Relaxed crystal structures

KNi2AsO6 (P312), relaxed in r2SCAN+U:
{"group": "P312", "cell": {"a": 4.92, "c": 6.356}, "sites": [["Ni", "1a", 0, 0, 0], ["K", "1b", 0, 0, 0.5], ["Ni", "1c", "1/3", "2/3", 0], ["As", "1e", "2/3", "1/3", 0], ["O", "6l", 0.3626, 0.0058, 0.1565]]}
